Relaxed structures: Fm-3m CaF2(111) on P-3m1 MgAl2C2(0001)

3 cells of CaF2(111) on 4 of MgAl2C2(0001), with [11-2] along [11-20]; the film is strained by +1.3% and +1.3% in the plane and −1.2% along its normal. The learned potential PET-MAD placed the film on the substrate, for up to three pairs of terminations. DFT then relaxed up to 6 Å on each side of the interface, with the rest of the substrate held and the rest of the film rigid, and the same atoms of each slab alone.

The interface (32 Al, 32 C, 18 Ca, 36 F and 16 Mg atoms), relaxed in r2SCAN+rVV10:
134
Lattice="6.7324 0 0 -3.3662 5.8304 0 0 0 53.76" pbc="T T F"
Al 1.682 0.975 6.522
Al 5.049 0.975 6.522
Al -0.001 3.891 6.522
Al 3.366 3.891 6.522
C 0 1.946 6.953
C 3.366 1.946 6.953
C -1.683 4.861 6.953
C 1.683 4.861 6.953
Mg 0.001 0.004 8.539
Mg 3.367 0.004 8.539
Mg -1.682 2.919 8.539
Mg 1.684 2.919 8.539
C 1.684 0.973 10.095
C 5.05 0.973 10.095
C 0.001 3.888 10.095
C 3.367 3.888 10.095
Al -0.001 1.945 10.556
Al 3.366 1.945 10.556
Al -1.684 4.86 10.556
Al 1.683 4.86 10.556
Al 1.683 0.972 12.287
Al 5.049 0.972 12.287
Al 0 3.887 12.287
Al 3.366 3.887 12.287
C 0 1.944 12.752
C 3.366 1.944 12.752
C -1.683 4.859 12.752
C 1.683 4.859 12.752
Mg 0 0 14.306
Mg 3.366 0 14.306
Mg -1.683 2.915 14.306
Mg 1.683 2.915 14.306
C 1.683 0.972 15.859
C 5.049 0.972 15.859
C 0 3.887 15.859
C 3.366 3.887 15.859
Al 0 1.944 16.324
Al 3.366 1.944 16.324
Al -1.683 4.859 16.324
Al 1.683 4.859 16.324
Al 1.683 0.972 18.048
Al 5.049 0.972 18.048
Al 0 3.887 18.048
Al 3.366 3.887 18.048
C 0 1.944 18.512
C 3.366 1.944 18.512
C -1.683 4.859 18.512
C 1.683 4.859 18.512
Mg 0 0 20.066
Mg 3.366 0 20.066
Mg -1.683 2.915 20.066
Mg 1.683 2.915 20.066
C 1.683 0.972 21.619
C 5.049 0.972 21.619
C 0 3.887 21.619
C 3.366 3.887 21.619
Al 0 1.944 22.084
Al 3.366 1.944 22.084
Al -1.683 4.859 22.084
Al 1.683 4.859 22.084
Al 1.688 0.964 23.833
Al 5.048 0.979 23.802
Al -0.001 3.887 23.805
Al 3.363 3.891 23.836
C -0.001 1.943 24.287
C 3.369 1.94 24.281
C -1.679 4.856 24.27
C 1.679 4.867 24.277
Mg -1.667 2.943 25.814
Mg 0.098 5.774 25.828
Mg 6.661 0.047 25.877
Mg 1.622 2.914 25.866
C 3.401 3.872 27.304
C -0.015 3.918 27.354
C 5.034 0.918 27.521
C 1.618 1.046 27.549
Al -1.686 4.9 27.722
Al 3.374 1.938 27.768
Al 1.71 4.779 27.944
Al -0.095 2.014 27.973
F 1.981 4.453 29.757
F -0.354 2.294 29.925
F 2.908 0.442 30.642
Ca 5.075 0.577 30.812
Ca 1.741 2.327 30.867
Ca -1.468 4.353 30.922
F 3.993 2.61 31.532
F 0.482 0.282 31.581
F 0.569 4.079 31.791
F 5.035 0.473 33.146
F 1.774 2.251 33.187
F -1.647 4.329 33.257
Ca 0.586 0.406 33.951
Ca 3.959 2.369 33.962
Ca 0.593 4.31 34.001
F -0.516 2.349 34.721
F 2.815 4.308 34.716
F 2.855 0.412 34.759
F 0.595 0.415 36.301
F 3.961 2.358 36.301
F 0.595 4.302 36.301
Ca 2.839 0.415 37.062
Ca -0.528 2.358 37.062
Ca 2.839 4.302 37.062
F 5.082 0.413 37.822
F 1.716 2.357 37.822
F -1.65 4.3 37.822
F 2.839 0.415 39.397
F -0.527 2.358 39.397
F 2.839 4.302 39.397
Ca 5.083 0.415 40.157
Ca 1.717 2.358 40.157
Ca -1.65 4.302 40.157
F 0.594 0.413 40.918
F 3.96 2.357 40.918
F 0.594 4.3 40.918
F 5.083 0.412 42.493
F 1.717 2.355 42.493
F -1.649 4.299 42.493
Ca 0.591 0.413 43.257
Ca 3.957 2.356 43.257
Ca 0.591 4.3 43.257
F 2.838 0.41 44.019
F -0.528 2.354 44.019
F 2.838 4.297 44.019
F 0.601 0.412 45.568
F 3.967 2.355 45.568
F 0.601 4.299 45.568
Ca 2.842 0.409 46.336
Ca -0.525 2.353 46.336
Ca 2.842 4.296 46.336
F 5.087 0.411 47.124
F 1.721 2.354 47.124
F -1.645 4.298 47.124

The strained slab of Fm-3m CaF2(111) alone (18 Ca and 36 F atoms), relaxed in r2SCAN+rVV10:
54
Lattice="6.7324 0 0 -3.3662 5.8304 0 0 0 30.24" pbc="T T F"
F 2.838 0.437 6.608
F -0.528 2.38 6.608
F 2.838 4.324 6.608
Ca 5.081 0.435 7.393
Ca 1.715 2.379 7.393
Ca -1.651 4.322 7.393
F 0.593 0.434 8.162
F 3.959 2.378 8.162
F 0.593 4.321 8.162
F 5.081 0.435 9.709
F 1.715 2.378 9.709
F -1.652 4.322 9.709
Ca 0.591 0.434 10.472
Ca 3.957 2.377 10.472
Ca 0.591 4.321 10.472
F 2.835 0.434 11.235
F -0.531 2.377 11.235
F 2.835 4.321 11.235
F 0.59 0.434 12.81
F 3.956 2.377 12.81
F 0.59 4.321 12.81
Ca 2.834 0.434 13.57
Ca -0.532 2.377 13.57
Ca 2.834 4.321 13.57
F 5.077 0.432 14.331
F 1.711 2.376 14.331
F -1.655 4.319 14.331
F 2.834 0.434 15.905
F -0.532 2.377 15.905
F 2.834 4.321 15.905
Ca 5.078 0.434 16.666
Ca 1.712 2.377 16.666
Ca -1.654 4.321 16.666
F 0.589 0.432 17.426
F 3.955 2.376 17.426
F 0.589 4.319 17.426
F 5.078 0.431 19.001
F 1.712 2.374 19.001
F -1.654 4.318 19.001
Ca 0.586 0.432 19.766
Ca 3.952 2.376 19.766
Ca 0.586 4.319 19.766
F 2.834 0.43 20.527
F -0.533 2.373 20.527
F 2.833 4.316 20.527
F 0.596 0.431 22.076
F 3.962 2.374 22.076
F 0.596 4.318 22.076
Ca 2.837 0.428 22.845
Ca -0.529 2.372 22.845
Ca 2.837 4.315 22.845
F 5.083 0.43 23.632
F 1.717 2.373 23.632
F -1.65 4.317 23.632
